Relaxed structures: P63/mmc V2AlC(0001) on P3121 IrGe4(0001)

13 cells of V2AlC(0001) on 3 of IrGe4(0001), with [7-5-20] along [1-100]; the film is strained by +3.5% and +3.5% in the plane and −2.2% along its normal. The learned potential PET-MAD placed the film on the substrate, for up to three pairs of terminations. DFT then relaxed up to 6 Å on each side of the interface, with the rest of the substrate held and the rest of the film rigid, and the same atoms of each slab alone.

The interface (26 Al, 26 C, 60 Ge, 15 Ir and 52 V atoms), relaxed in r2SCAN+rVV10:
179
Lattice="0 10.7492 0 -9.3091 -5.3746 0 0 0 38.4" pbc="T T F"
Ge -9.065 -0.278 7.011
Ge -2.859 -0.278 7.011
Ge -6.359 0.137 6.955
Ge -0.152 0.137 6.955
Ge -5.962 5.097 7.011
Ge -3.255 5.511 6.955
Ge -6.304 2.642 7.906
Ge -0.098 2.642 7.906
Ge -3.201 8.017 7.906
Ir -7.226 -1.612 8.564
Ir -4.122 3.762 8.564
Ir -1.019 9.137 8.564
Ge -3.916 1.301 8.82
Ge -7.019 6.676 8.82
Ge -0.813 6.676 8.82
Ge -4.998 -2.044 9.649
Ge -8.101 3.331 9.649
Ge -1.895 3.331 9.649
Ge -6.413 0.452 9.697
Ge -0.207 0.452 9.697
Ge -3.31 5.826 9.697
Ge -8.433 -1.418 10.647
Ge -5.33 3.957 10.647
Ge -2.227 9.331 10.647
Ir -4.244 0.026 11.046
Ir -7.347 5.401 11.046
Ir -1.141 5.401 11.046
Ge -8.337 1.413 11.36
Ge -2.131 1.413 11.36
Ge -5.234 6.787 11.36
Ge -8.116 -3.309 12.318
Ge -6.44 -0.405 12.318
Ge -5.013 2.066 12.318
Ge -3.337 4.969 12.318
Ge -1.91 7.441 12.318
Ge -0.234 10.344 12.318
Ge -3.9 -1.178 13.228
Ge -7.003 4.197 13.228
Ge -0.797 4.197 13.228
Ir -7.189 1.703 13.615
Ir -0.983 1.703 13.615
Ir -4.086 7.078 13.615
Ge -6.324 -2.565 13.915
Ge -3.221 2.798 14.022
Ge -0.134 8.113 14.063
Ge -8.547 -0.031 14.872
Ge -5.457 5.365 14.908
Ge -5.81 0.045 15.033
Ge -2.384 0.003 14.958
Ge -8.859 5.336 14.951
Ge -2.744 5.399 15.007
Ge -6.298 2.693 15.7
Ge -3.194 8.116 15.716
Ge -0.055 2.471 15.821
Ir -7.191 -1.767 16.082
Ir -4.087 3.665 16.255
Ir -0.954 9.027 16.347
Ge -0.897 6.352 16.43
Ge -4.017 1.14 16.534
Ge -6.914 6.565 16.49
Ge -5.005 -1.857 17.216
Ge -1.84 3.352 17.269
Ge -7.934 3.506 17.342
Ge -0.157 0.516 17.729
Ge -7.869 -1.159 18.397
Ge -3.318 5.246 18.449
Ge -5.381 3.695 18.534
Ge -6.503 1.153 18.641
Ge -2.145 9.488 18.62
Ir -4.314 -0.043 18.692
Ir -0.879 5.17 18.683
Ir -7.205 5.465 18.697
Ge -5.21 6.941 18.743
Ge -0.361 7.597 18.746
Ge -2.326 1.526 18.834
V -6.853 -3.554 20.705
V -9.002 -1.443 20.714
V -6.095 -0.602 20.661
V -0.42 0.984 20.652
V -8.25 1.407 20.693
V -5.369 2.202 20.694
V -2.465 3.149 20.725
V -4.73 5.155 20.668
V -3.972 8.107 20.716
V -7.564 4.286 20.773
V -1.825 6.004 20.791
V -1.144 8.822 20.815
V -3.177 0.168 20.859
C -8.524 -3.127 21.724
C -5.646 -2.282 21.743
C -4.183 3.504 21.741
C -7.788 -0.239 21.761
C -4.905 0.598 21.822
C -7.034 2.629 21.774
C -1.342 4.357 21.84
C -9.229 4.724 21.765
C -6.375 5.543 21.796
C -3.534 6.411 21.777
C -2.771 -1.482 21.88
C -2.023 1.471 21.85
C -0.618 7.198 21.855
V -7.309 -1.89 22.842
V -8.034 5.996 22.849
V -4.474 -1.061 22.883
V -1.54 -0.215 22.905
V -6.587 0.995 22.86
V -3.718 1.868 22.878
V -0.837 2.676 22.869
V -8.718 3.056 22.88
V -5.866 3.899 22.859
V -3.038 4.752 22.876
V -0.129 5.556 22.882
V -5.175 6.805 22.852
V -2.327 7.624 22.913
Al -6.83 -3.534 24.999
Al -8.978 -1.467 24.999
Al -6.114 -0.64 24.999
Al -3.25 0.187 24.999
Al -0.385 1.014 24.999
Al -8.262 1.427 24.999
Al -5.398 2.254 24.999
Al -2.534 3.081 24.999
Al -7.546 4.321 24.999
Al -4.682 5.148 24.999
Al -1.817 5.975 24.999
Al -3.966 8.042 24.999
Al -1.101 8.869 24.999
V -7.31 -1.877 27.126
V -4.445 -1.051 27.126
V -1.581 -0.224 27.126
V -6.594 1.017 27.126
V -3.729 1.843 27.126
V -0.865 2.67 27.126
V -8.742 3.084 27.126
V -5.878 3.911 27.126
V -3.013 4.737 27.126
V -0.149 5.564 27.126
V -8.026 5.978 27.126
V -5.161 6.805 27.126
V -2.297 7.631 27.126
C -8.505 -3.118 28.209
C -5.641 -2.291 28.209
C -2.776 -1.464 28.209
C -7.789 -0.224 28.209
C -4.925 0.603 28.209
C -2.06 1.43 28.209
C -7.073 2.67 28.209
C -4.209 3.497 28.209
C -1.344 4.324 28.209
C -9.221 4.738 28.209
C -6.357 5.564 28.209
C -3.493 6.391 28.209
C -0.628 7.218 28.209
V -6.833 -3.533 29.291
V -8.982 -1.465 29.291
V -6.117 -0.639 29.291
V -3.253 0.188 29.291
V -0.388 1.015 29.291
V -8.265 1.429 29.291
V -5.401 2.255 29.291
V -2.537 3.082 29.291
V -7.549 4.323 29.291
V -4.685 5.149 29.291
V -1.821 5.976 29.291
V -3.969 8.043 29.291
V -1.105 8.87 29.291
Al -7.316 -1.881 31.461
Al -4.452 -1.054 31.461
Al -1.588 -0.227 31.461
Al -6.6 1.013 31.461
Al -3.736 1.84 31.461
Al -0.872 2.667 31.461
Al -8.748 3.08 31.461
Al -5.884 3.907 31.461
Al -3.02 4.734 31.461
Al -0.155 5.561 31.461
Al -8.032 5.974 31.461
Al -5.168 6.801 31.461
Al -2.304 7.628 31.461

The strained slab of P63/mmc V2AlC(0001) alone (26 Al, 26 C and 52 V atoms), relaxed in r2SCAN+rVV10:
104
Lattice="0 10.7492 0 -9.3091 -5.3746 0 0 0 24" pbc="T T F"
V -6.81 -3.547 6.66
V -8.958 -1.48 6.66
V -6.094 -0.653 6.66
V -3.23 0.174 6.66
V -0.365 1.001 6.66
V -8.242 1.414 6.66
V -5.378 2.241 6.66
V -2.514 3.068 6.66
V -7.526 4.308 6.66
V -4.662 5.135 6.66
V -1.797 5.962 6.66
V -3.946 8.029 6.66
V -1.081 8.856 6.66
C -8.479 -3.132 7.643
C -5.615 -2.305 7.643
C -2.75 -1.478 7.643
C -7.763 -0.238 7.643
C -4.899 0.589 7.643
C -2.034 1.416 7.643
C -7.047 2.656 7.643
C -4.183 3.483 7.643
C -1.318 4.31 7.643
C -9.195 4.723 7.643
C -6.331 5.55 7.643
C -3.466 6.377 7.643
C -0.602 7.204 7.643
V -7.284 -1.889 8.748
V -4.419 -1.062 8.748
V -1.555 -0.235 8.748
V -6.567 1.005 8.748
V -3.703 1.832 8.748
V -0.839 2.659 8.748
V -8.716 3.072 8.748
V -5.851 3.899 8.748
V -2.987 4.726 8.748
V -0.123 5.553 8.748
V -8 5.966 8.748
V -5.135 6.793 8.748
V -2.271 7.62 8.748
Al -6.807 -3.546 10.88
Al -8.956 -1.479 10.88
Al -6.091 -0.652 10.88
Al -3.227 0.175 10.88
Al -0.362 1.002 10.88
Al -8.239 1.415 10.88
Al -5.375 2.242 10.88
Al -2.511 3.069 10.88
Al -7.523 4.309 10.88
Al -4.659 5.136 10.88
Al -1.795 5.963 10.88
Al -3.943 8.03 10.88
Al -1.079 8.857 10.88
V -7.287 -1.889 13.007
V -4.423 -1.062 13.007
V -1.558 -0.236 13.007
V -6.571 1.005 13.007
V -3.707 1.831 13.007
V -0.842 2.658 13.007
V -8.719 3.072 13.007
V -5.855 3.899 13.007
V -2.99 4.726 13.007
V -0.126 5.552 13.007
V -8.003 5.966 13.007
V -5.139 6.793 13.007
V -2.274 7.62 13.007
C -8.482 -3.129 14.091
C -5.618 -2.303 14.091
C -2.754 -1.476 14.091
C -7.766 -0.236 14.091
C -4.902 0.591 14.091
C -2.038 1.418 14.091
C -7.05 2.658 14.091
C -4.186 3.485 14.091
C -1.321 4.312 14.091
C -9.198 4.726 14.091
C -6.334 5.553 14.091
C -3.47 6.379 14.091
C -0.605 7.206 14.091
V -6.81 -3.545 15.172
V -8.959 -1.477 15.172
V -6.094 -0.651 15.172
V -3.23 0.176 15.172
V -0.366 1.003 15.172
V -8.243 1.417 15.172
V -5.378 2.243 15.172
V -2.514 3.07 15.172
V -7.527 4.311 15.172
V -4.662 5.138 15.172
V -1.798 5.964 15.172
V -3.946 8.032 15.172
V -1.082 8.858 15.172
Al -7.293 -1.893 17.342
Al -4.429 -1.066 17.342
Al -1.565 -0.239 17.342
Al -6.577 1.001 17.342
Al -3.713 1.828 17.342
Al -0.849 2.655 17.342
Al -8.726 3.068 17.342
Al -5.861 3.895 17.342
Al -2.997 4.722 17.342
Al -0.133 5.549 17.342
Al -8.009 5.962 17.342
Al -5.145 6.789 17.342
Al -2.281 7.616 17.342

The interface (26 Al, 26 C, 60 Ge, 15 Ir and 52 V atoms), relaxed in r2SCAN+rVV10:
179
Lattice="0 10.7492 0 -9.3091 -5.3746 0 0 0 38.4" pbc="T T F"
Ge -9.256 -5.18 6.835
Ge -6.153 0.194 6.835
Ge -3.05 5.569 6.835
Ge -6.269 2.762 7.544
Ge -0.063 2.762 7.544
Ge -3.166 8.137 7.544
Ir -7.17 -1.633 8.188
Ir -4.067 3.742 8.188
Ir -0.964 9.116 8.188
Ge -7.238 -4.151 8.348
Ge -4.135 1.224 8.348
Ge -1.032 6.599 8.348
Ge -5.004 -2.041 9.296
Ge -8.107 3.334 9.296
Ge -1.901 3.334 9.296
Ge -6.494 0.524 9.367
Ge -0.287 0.524 9.367
Ge -3.391 5.899 9.367
Ge -8.438 -1.441 10.234
Ge -5.335 3.933 10.234
Ge -2.232 9.308 10.234
Ir -4.248 0.016 10.669
Ir -7.351 5.39 10.669
Ir -1.145 5.39 10.669
Ge -8.386 1.428 11.001
Ge -2.18 1.428 11.001
Ge -5.283 6.802 11.001
Ge -6.46 -0.429 11.923
Ge -3.357 4.946 11.923
Ge -0.254 10.321 11.923
Ge -8.129 -3.318 11.95
Ge -5.026 2.057 11.95
Ge -1.923 7.432 11.95
Ge -3.9 -1.178 12.852
Ge -7.003 4.197 12.852
Ge -0.797 4.197 12.852
Ir -7.189 1.703 13.239
Ir -0.983 1.703 13.239
Ir -4.086 7.078 13.239
Ge -6.339 -2.586 13.626
Ge -3.236 2.788 13.626
Ge -0.133 8.163 13.626
Ge -5.67 0.018 14.417
Ge -2.601 5.363 14.44
Ge -8.572 -0.001 14.493
Ge -8.852 5.375 14.549
Ge -5.478 5.357 14.536
Ge -2.374 -0.005 14.568
Ge -3.211 8.01 15.434
Ge -0.091 2.525 15.477
Ge -6.34 2.621 15.475
Ir -7.133 -1.665 15.758
Ir -0.969 9.053 15.85
Ir -4.089 3.657 15.912
Ge -6.982 6.57 16.198
Ge -0.745 6.58 16.178
Ge -3.742 1.221 16.347
Ge -6.243 0.417 16.899
Ge -3.289 5.769 16.886
Ge -4.926 -1.905 17.071
Ge -1.867 3.386 17.146
Ge -8.077 3.467 17.124
Ge -0.256 0.371 17.261
Ge -8.301 -1.036 17.827
Ir -1.021 5.395 18.373
Ge -5.223 3.925 18.462
Ir -7.328 5.472 18.508
Ir -4.154 0.041 18.552
Ge -2.109 9.319 18.582
Ge -5.366 7.07 18.722
Ge -2.033 1.523 18.776
Ge -8.086 -3.031 19.043
Ge -6.326 1.414 19.05
Ge -9.014 2.093 18.951
Ge -2.874 6.804 19.04
V -9.233 -4.207 20.824
V -8.511 -1.234 20.777
V -2.78 0.334 20.826
V -4.911 2.498 20.788
V -2.015 3.3 20.76
V -7.062 4.499 20.847
V -4.236 5.408 20.794
V -3.511 8.312 20.849
V -0.618 9.07 20.835
V -6.396 -3.35 20.908
V -5.603 -0.383 20.875
V -1.283 6.165 20.859
V -7.737 1.638 21.011
C -3.219 2.06 21.833
C -0.382 2.87 21.833
C -2.548 4.959 21.837
C -6.838 -1.652 21.875
C -1.114 -0.038 21.91
C -8.951 0.384 21.942
C -5.382 4.136 21.903
C -7.552 6.139 21.919
C -4.669 7.018 21.923
C -1.817 7.857 21.893
C -3.975 -0.828 21.952
C -6.048 1.229 21.993
C -8.252 3.306 21.953
V -3.694 3.705 22.933
V -8.041 -2.901 22.967
V -5.168 -2.079 22.988
V -2.297 -1.259 22.995
V -7.299 -0.051 23.018
V -4.391 0.841 22.995
V -1.569 1.645 22.956
V -6.543 2.893 23.018
V -0.87 4.522 22.957
V -8.749 4.944 23.001
V -5.865 5.766 22.999
V -2.998 6.595 22.976
V -0.151 7.438 23.009
Al -9.207 -4.149 25.111
Al -6.342 -3.322 25.111
Al -8.491 -1.255 25.111
Al -5.626 -0.428 25.111
Al -2.762 0.399 25.111
Al -7.775 1.639 25.111
Al -4.91 2.466 25.111
Al -2.046 3.293 25.111
Al -7.059 4.533 25.111
Al -4.194 5.36 25.111
Al -1.33 6.187 25.111
Al -3.478 8.254 25.111
Al -0.614 9.081 25.111
V -8.012 -2.905 27.239
V -5.147 -2.078 27.239
V -2.283 -1.252 27.239
V -7.296 -0.011 27.239
V -4.431 0.816 27.239
V -1.567 1.642 27.239
V -6.58 2.883 27.239
V -3.715 3.71 27.239
V -0.851 4.537 27.239
V -8.728 4.95 27.239
V -5.864 5.777 27.239
V -2.999 6.604 27.239
V -0.135 7.431 27.239
C -6.819 -1.663 28.322
C -3.955 -0.836 28.322
C -1.091 -0.009 28.322
C -8.967 0.404 28.322
C -6.103 1.231 28.322
C -3.239 2.058 28.322
C -0.374 2.885 28.322
C -8.251 3.298 28.322
C -5.387 4.125 28.322
C -2.523 4.952 28.322
C -7.535 6.192 28.322
C -4.671 7.019 28.322
C -1.807 7.846 28.322
V -9.207 -4.146 29.404
V -6.343 -3.319 29.404
V -8.491 -1.251 29.404
V -5.627 -0.425 29.404
V -2.762 0.402 29.404
V -7.775 1.643 29.404
V -4.91 2.469 29.404
V -2.046 3.296 29.404
V -7.059 4.537 29.404
V -4.194 5.364 29.404
V -1.33 6.19 29.404
V -3.478 8.258 29.404
V -0.614 9.084 29.404
Al -8.018 -2.901 31.574
Al -5.154 -2.075 31.574
Al -2.29 -1.248 31.574
Al -7.302 -0.007 31.574
Al -4.438 0.819 31.574
Al -1.573 1.646 31.574
Al -6.586 2.887 31.574
Al -3.722 3.714 31.574
Al -0.857 4.54 31.574
Al -8.734 4.954 31.574
Al -5.87 5.781 31.574
Al -3.006 6.608 31.574
Al -0.141 7.434 31.574

The interface (26 Al, 26 C, 60 Ge, 15 Ir and 52 V atoms), relaxed in r2SCAN+rVV10:
179
Lattice="0 10.7492 0 -9.3091 -5.3746 0 0 0 38.4" pbc="T T F"
Ge -3.766 -1.3 6.979
Ge -6.869 4.074 6.979
Ge -0.663 4.074 6.979
Ir -7.211 1.736 7.554
Ir -1.005 1.736 7.554
Ir -4.108 7.111 7.554
Ge -6.201 -2.496 7.82
Ge -9.304 2.879 7.82
Ge -3.098 2.879 7.82
Ge -5.635 0.031 8.28
Ge -8.738 5.406 8.28
Ge -2.531 5.406 8.28
Ge -8.552 -0.02 8.641
Ge -2.345 -0.02 8.641
Ge -5.449 5.355 8.641
Ge -6.343 2.627 9.583
Ge -0.137 2.627 9.583
Ge -3.24 8.002 9.583
Ir -7.18 -1.703 9.952
Ir -4.077 3.672 9.952
Ir -0.974 9.046 9.952
Ge -3.957 1.132 10.241
Ge -7.06 6.507 10.241
Ge -0.854 6.507 10.241
Ge -6.42 0.408 11.121
Ge -0.214 0.408 11.121
Ge -3.317 5.783 11.121
Ge -5.03 -2.05 11.223
Ge -8.133 3.324 11.223
Ge -1.927 3.324 11.223
Ge -8.379 -1.408 12.116
Ge -5.276 3.966 12.116
Ge -2.173 9.341 12.116
Ir -4.24 0 12.504
Ir -7.343 5.375 12.504
Ir -1.137 5.375 12.504
Ge -8.379 1.408 12.89
Ge -2.173 1.408 12.89
Ge -5.276 6.783 12.89
Ge -8.116 -3.309 13.8
Ge -6.44 -0.405 13.8
Ge -5.013 2.066 13.8
Ge -3.337 4.969 13.8
Ge -1.91 7.441 13.8
Ge -0.234 10.344 13.8
Ge -4.051 -1.141 14.716
Ge -6.992 4.165 14.735
Ge -0.824 4.201 14.73
Ir -7.211 1.693 15.021
Ir -0.993 1.748 15.004
Ir -4.074 7.065 15.09
Ge -6.316 -2.522 15.548
Ge -0.117 8.119 15.463
Ge -3.268 2.857 15.588
Ge -8.511 -0.02 16.291
Ge -2.458 0.169 16.337
Ge -8.725 5.448 16.253
Ge -5.42 5.323 16.489
Ge -2.488 5.502 16.488
Ge -5.877 0.408 16.788
Ge -3.172 8.302 17.007
Ge -9.156 -2.892 17.121
Ir -0.935 9.242 17.461
Ir -7.051 -1.786 17.855
Ir -3.875 3.685 17.944
Ge -3.518 1.079 18.549
Ge -6.041 2.511 18.495
Ge -6.685 6.522 18.474
Ge -4.717 -1.586 18.654
Ge -8.549 0.09 18.721
Ge -1.549 3.212 18.685
Ge -8.149 4.073 18.716
Ge -1.353 7.219 18.697
Ge -0.671 0.624 18.751
Ge -3.821 5.955 18.802
V -6.035 -2.659 20.611
V -8.892 -1.818 20.633
V -6.725 0.22 20.606
V -8.144 5.968 20.636
V -0.931 9.331 20.577
V -3.855 -0.529 20.694
V -1.75 1.506 20.738
V -4.565 2.327 20.665
V -7.363 3.075 20.745
V -2.477 4.353 20.698
V -5.281 5.147 20.662
V -0.267 6.422 20.743
V -3.135 7.278 20.694
C -7.684 -3.084 21.677
C -5.518 -1.01 21.708
C -9.09 2.719 21.736
C -6.962 4.757 21.745
C -4.84 6.847 21.703
C -2.645 8.957 21.688
C -8.365 -0.214 21.753
C -0.506 0.217 21.75
C -3.396 1.089 21.807
C -6.2 1.839 21.774
C -1.223 3.155 21.782
C -4.098 3.953 21.77
C -1.96 6.013 21.752
V -4.337 -2.25 22.8
V -7.176 -1.444 22.794
V -2.165 -0.192 22.82
V -5.049 0.626 22.832
V -7.899 1.45 22.835
V -0.011 1.889 22.805
V -5.751 3.529 22.844
V -8.626 4.364 22.828
V -0.742 4.785 22.837
V -3.636 5.633 22.827
V -6.491 6.437 22.794
V -1.467 7.706 22.806
V -2.9 2.73 22.856
Al -5.999 -2.662 24.944
Al -8.863 -1.835 24.944
Al -3.85 -0.595 24.944
Al -6.715 0.232 24.944
Al -1.702 1.472 24.944
Al -4.567 2.299 24.944
Al -7.431 3.126 24.944
Al -2.418 4.366 24.944
Al -5.283 5.193 24.944
Al -8.147 6.02 24.944
Al -0.27 6.433 24.944
Al -3.134 7.26 24.944
Al -0.986 9.328 24.944
V -4.329 -2.245 27.072
V -7.194 -1.418 27.072
V -2.181 -0.178 27.072
V -5.045 0.649 27.072
V -7.91 1.476 27.072
V -0.033 1.889 27.072
V -2.897 2.716 27.072
V -5.761 3.543 27.072
V -8.626 4.37 27.072
V -0.749 4.783 27.072
V -3.613 5.61 27.072
V -6.478 6.437 27.072
V -1.465 7.677 27.072
C -7.67 -3.07 28.155
C -5.522 -1.003 28.155
C -8.386 -0.176 28.155
C -0.509 0.237 28.155
C -3.374 1.064 28.155
C -6.238 1.891 28.155
C -9.102 2.718 28.155
C -1.225 3.131 28.155
C -4.09 3.958 28.155
C -6.954 4.785 28.155
C -1.942 6.025 28.155
C -4.806 6.852 28.155
C -2.658 8.919 28.155
V -5.998 -2.659 29.236
V -8.863 -1.832 29.236
V -3.85 -0.591 29.236
V -6.715 0.235 29.236
V -1.702 1.476 29.236
V -4.566 2.303 29.236
V -7.431 3.129 29.236
V -2.418 4.37 29.236
V -5.282 5.197 29.236
V -8.147 6.024 29.236
V -0.27 6.437 29.236
V -3.134 7.264 29.236
V -0.986 9.331 29.236
Al -4.323 -2.241 31.406
Al -7.187 -1.415 31.406
Al -2.175 -0.174 31.406
Al -5.039 0.653 31.406
Al -7.903 1.48 31.406
Al -0.026 1.893 31.406
Al -2.891 2.72 31.406
Al -5.755 3.547 31.406
Al -8.619 4.374 31.406
Al -0.743 4.787 31.406
Al -3.607 5.614 31.406
Al -6.471 6.441 31.406
Al -1.459 7.681 31.406
